Relaxed surfaces of CuBeGaSe3 (Cc)

Miller indices refer to the conventional cell with roughly a = 6.7 Å, b = 11.5 Å, c = 6.7 Å, beta = 109.5°. A slab's termination, or an adsorbate's site, needn't be the most stable one. Unless it was free, the lattice is the bulk crystal's, which may come from another functional.

A (101) slab (12 Be, 12 Cu, 12 Ga and 36 Se atoms), relaxed in r2SCAN with the first 24 atoms held:
72
Lattice="10.9653 0 0 0 11.5089 0 0 0 23.9287" pbc="T T F"
Se 9.595 0.871 10.904
Se 4.112 4.884 10.904
Cu 0.017 2.84 11.005
Cu 5.5 2.914 11.005
Be 5.453 6.684 11.032
Ga 10.948 6.789 10.975
Se 4.177 8.481 11.008
Se 9.66 8.783 11.008
Ga 5.466 10.474 10.975
Be 10.935 10.579 11.032
Se 4.071 0.967 11.108
Se 9.553 4.788 11.108
Se 6.854 6.625 12.821
Se 1.371 10.638 12.821
Be 2.712 0.93 12.949
Ga 8.208 1.035 12.892
Se 1.437 2.726 12.925
Se 6.919 3.028 12.925
Ga 2.725 4.719 12.892
Be 8.195 4.825 12.949
Cu 8.242 8.595 12.922
Cu 2.759 8.668 12.922
Se 1.33 6.721 13.025
Se 6.813 10.542 13.025
Se 9.674 8.406 6.818
Se 4.191 8.857 6.818
Se 4.072 0.858 7.049
Se 9.555 4.896 7.049
Se 9.376 0.889 7.151
Se 3.894 4.866 7.151
Be 10.631 6.66 7.648
Be 5.149 10.604 7.648
Cu 10.549 2.842 7.695
Cu 5.067 2.912 7.695
Ga 4.966 6.857 7.738
Ga 10.448 10.406 7.738
Cu 2.971 8.548 8.903
Cu 8.453 8.715 8.903
Ga 2.754 1.024 9.011
Be 8.224 0.965 9.047
Ga 8.236 4.73 9.011
Be 2.742 4.789 9.047
Se 1.39 6.652 8.997
Se 6.873 10.611 8.997
Se 6.93 2.753 9.078
Se 1.448 3.001 9.078
Se 6.855 6.794 9.233
Se 1.373 10.47 9.233
Se 4.162 0.953 14.695
Se 9.645 4.801 14.695
Ga 5.488 6.826 14.846
Ga 0.006 10.438 14.846
Se 9.57 0.983 14.928
Se 4.087 4.771 14.928
Se 9.665 8.463 14.853
Se 4.183 8.8 14.853
Cu 0.227 2.851 15.022
Cu 5.709 2.903 15.022
Be 0.007 6.683 14.953
Be 5.49 10.581 14.953
Ga 2.338 1.113 16.216
Ga 7.821 4.641 16.216
Cu 2.316 8.604 16.237
Cu 7.799 8.659 16.237
Be 7.807 0.891 16.264
Be 2.324 4.864 16.264
Se 1.221 6.596 16.752
Se 6.703 10.667 16.752
Se 6.746 6.642 16.899
Se 1.263 10.621 16.899
Se 6.933 2.682 17.109
Se 1.451 3.072 17.109

A (010) slab (4 Be, 4 Cu, 4 Ga and 12 Se atoms), relaxed in r2SCAN:
24
Lattice="6.6893 0 0 -2.2963 6.2847 0 0 0 23.9075" pbc="T T F"
Se 0.049 2.439 6.885
Se 2.142 5.4 6.874
Be 1.893 3.357 7.624
Ga 6.358 0.245 7.692
Se 3.317 2.363 8.923
Cu 1.144 6.231 8.904
Cu -1.038 3.049 8.954
Se -1.155 5.483 9.224
Se -0.02 2.221 11.039
Ga 2.274 3.037 10.955
Se 2.332 5.502 10.952
Be -2.158 6.217 11.051
Be -1.01 3.075 12.856
Se -1.168 5.363 12.868
Se 3.48 2.359 12.956
Ga 1.126 6.179 12.953
Se -0.007 2.341 14.684
Cu 2.292 3.088 15.003
Se 2.168 5.505 14.984
Cu -2.186 6.191 14.953
Ga 5.21 3.387 16.216
Be 3.042 0.214 16.284
Se 3.29 2.258 17.033
Se -1.099 5.581 17.022

A (13-3) slab (12 Be, 12 Cu, 12 Ga and 36 Se atoms), relaxed in r2SCAN with the first 24 atoms held:
72
Lattice="11.51 0 0 -3.8684 10.9009 0 0 0 23.9989" pbc="T T F"
Se -3.137 10.557 10.926
Ga 1.394 1.933 11.038
Cu 6.541 3.793 11.019
Be 0.178 5.577 11.042
Se -1.66 6.941 11.031
Se 3.443 8.747 11.023
Ga 7.869 0.223 11.115
Se 5.802 1.498 11.056
Se -0.51 3.439 11.145
Se 4.703 5.32 11.078
Be 5.318 7.435 11.072
Cu -1.112 9.295 11.056
Se 1.36 5.995 12.854
Cu 7.169 10.132 12.947
Se 9.2 0.758 13.006
Be 4.675 1.016 12.97
Se 2.837 2.379 12.959
Be 9.815 2.874 13
Se 7.94 4.185 12.951
Cu 3.385 4.734 12.984
Ga 8.498 6.562 13.043
Se 6.43 7.837 12.984
Ga 2.022 8.272 12.967
Se 0.119 9.778 13.073
Se 3.325 8.764 6.669
Se -0.45 3.594 6.762
Se 4.646 5.037 7.083
Se -1.726 6.951 7.192
Se -3.29 10.566 7.174
Se 5.762 1.626 7.29
Cu 0.913 1.961 7.676
Be -0.129 5.408 7.712
Cu 4.862 7.334 7.662
Ga 3.539 10.826 7.655
Be 6.202 3.727 7.807
Ga -1.491 9.252 7.857
Cu 2.328 8.434 8.828
Cu 10.114 3.044 8.865
Se 7.882 4.145 9.044
Se 9.212 0.653 9.096
Se 2.778 2.415 9.118
Ga 3.419 4.801 9.11
Ga 8.357 6.465 9.111
Be 7.174 10.156 9.087
Be 4.625 1.115 9.152
Se 1.349 6.112 9.161
Se 6.488 7.999 9.249
Se 0.335 9.836 9.177
Se 5.913 1.418 14.775
Se -2.911 10.533 14.849
Se -0.529 3.361 14.863
Be 5.298 7.322 14.92
Se 3.462 8.716 14.893
Cu 8.012 0.206 15.046
Ga 1.496 2.008 14.99
Ga 6.61 3.695 14.988
Se 4.656 5.184 14.967
Cu 0.318 5.74 15.046
Se -1.688 7.098 14.963
Be -1.038 9.214 14.982
Cu 4.264 0.879 16.335
Be 9.468 2.709 16.292
Be 3.096 4.553 16.321
Ga 1.638 7.974 16.309
Ga 6.732 10.034 16.25
Cu 8.075 6.35 16.353
Se 6.299 7.811 16.829
Se 7.91 4.065 16.947
Se 0 9.539 16.913
Se 2.69 2.526 16.967
Se 9.158 0.745 17.114
Se 1.55 5.811 17.138

A (33-1) slab (12 Be, 12 Cu, 12 Ga and 36 Se atoms), relaxed in r2SCAN with the first 24 atoms held:
72
Lattice="6.6558 0 0 -0.1004 18.8548 0 0 0 23.9835" pbc="T T F"
Se 2.295 16.471 10.925
Cu 2.463 0.004 11.016
Se 0.218 0.882 10.95
Se 4.791 4.025 11.039
Ga 4.559 15.76 11.004
Be 0.207 3.152 11.066
Be 4.678 6.294 11.095
Se 2.607 7.045 11.077
Cu 2.476 9.431 11.053
Se 0.175 10.167 11.13
Ga 0.27 12.619 11.081
Se 4.582 13.31 11.123
Ga 3.505 3.208 12.932
Se 1.242 3.919 12.853
Cu 1.309 6.306 12.943
Se 5.72 7.184 12.878
Ga 5.872 0.066 13.008
Be 5.709 9.454 12.993
Se 3.637 10.327 12.967
Be 3.524 12.597 13.023
Se 1.453 13.348 13.005
Cu 1.322 15.734 12.98
Se 3.529 0.757 13.05
Se 5.677 16.47 13.058
Se 4.617 3.947 6.645
Se 4.847 13.242 6.776
Se 2.305 7.193 7.063
Se 0.289 10.256 7.213
Se 2.255 16.308 7.182
Se 0.167 0.629 7.258
Cu 4.299 6.028 7.618
Ga 6.409 2.976 7.698
Be 6.536 12.422 7.67
Cu 4.336 15.296 7.704
Be 2.157 9.247 7.766
Ga 2.184 18.502 7.921
Cu 3.735 12.782 8.819
Cu 3.891 3.334 8.856
Se 3.475 10.325 9.047
Se 1.313 13.405 9.047
Ga 1.441 6.362 9.108
Ga 5.675 9.447 9.068
Be 1.28 15.67 9.085
Se 5.827 16.543 9.127
Se 3.799 0.883 9.177
Se 1.39 3.869 9.197
Se 5.728 7.004 9.232
Be 5.707 18.786 9.174
Se 0.114 10.245 14.801
Se 4.637 13.492 14.78
Se 0.378 0.811 14.943
Ga 2.376 9.484 14.886
Be 4.554 15.791 14.949
Se 2.514 16.689 14.853
Cu 0.41 3.23 15.041
Se 4.667 3.889 14.957
Ga 4.718 6.334 14.95
Se 2.38 7.053 14.953
Cu 0.341 12.653 15.035
Be 2.494 0.168 15.051
Ga 0.939 15.613 16.212
Be 3.123 3.014 16.332
Ga 3.142 12.452 16.288
Cu 5.265 18.718 16.314
Be 1.057 5.998 16.363
Cu 5.431 9.141 16.369
Se 5.506 16.421 16.832
Se 3.369 0.946 16.86
Se 5.827 6.907 16.968
Se 3.403 10.211 16.985
Se 1.42 4.048 17.055
Se 1.212 13.449 17.173
